Relaxed crystal structures

Ti3Cu2 (I4/mmm), relaxed in r2SCAN:
{"group": "I4/mmm", "cell": {"a": 3.081, "c": 15.528}, "sites": [["Ti", "2a", 0, 0, 0], ["Ti", "4e", 0, 0, 0.3847], ["Cu", "4e", 0, 0, 0.2086]]}

Ti3Cu2 (P4/nmm), relaxed in r2SCAN:
{"group": "P4/nmm", "origin": 2, "cell": {"a": 2.999, "c": 16.441}, "sites": [["Cu", "2c", 0.25, 0.25, 0.0398], ["Ti", "2c", 0.25, 0.25, 0.8678], ["Ti", "2c", 0.25, 0.25, 0.2421], ["Cu", "2c", 0.25, 0.25, 0.657], ["Ti", "2c", 0.25, 0.25, 0.4441]]}

Ru5Ir (P-62m), relaxed in r2SCAN:
{"group": "P-62m", "cell": {"a": 4.693, "c": 4.278}, "sites": [["Ru", "2c", "1/3", "2/3", 0], ["Ru", "3g", 0.3353, 0, 0.5], ["Ir", "1a", 0, 0, 0]]}

PdCu (Pm-3m), relaxed in PBEsol:
{"group": "Pm-3m", "cell": {"a": 2.962}, "sites": [["Pd", "1a", 0, 0, 0], ["Cu", "1b", 0.5, 0.5, 0.5]]}

Pt7Ag4 (C2/m), relaxed in r2SCAN:
{"group": "C2/m", "cell": {"a": 18.634, "b": 2.774, "c": 7.003, "beta": 105.44}, "sites": [["Pt", "2a", 0, 0, 0], ["Pt", "4i", 0.0813, 0, 0.7084], ["Pt", "4i", 0.1841, 0, 0.4504], ["Pt", "4i", 0.4485, 0, 0.6465], ["Ag", "4i", 0.2777, 0, 0.1867], ["Ag", "4i", 0.3618, 0, 0.9218]]}

Pt7Ag4 (R-3m), relaxed in r2SCAN:
{"group": "R-3m", "cell": {"a": 2.78, "c": 77.954}, "sites": [["Pt", "3a", 0, 0, 0], ["Ag", "6c", 0, 0, 0.0918], ["Pt", "6c", 0, 0, 0.1814], ["Pt", "6c", 0, 0, 0.2722], ["Ag", "6c", 0, 0, 0.3639], ["Pt", "6c", 0, 0, 0.4556]]}
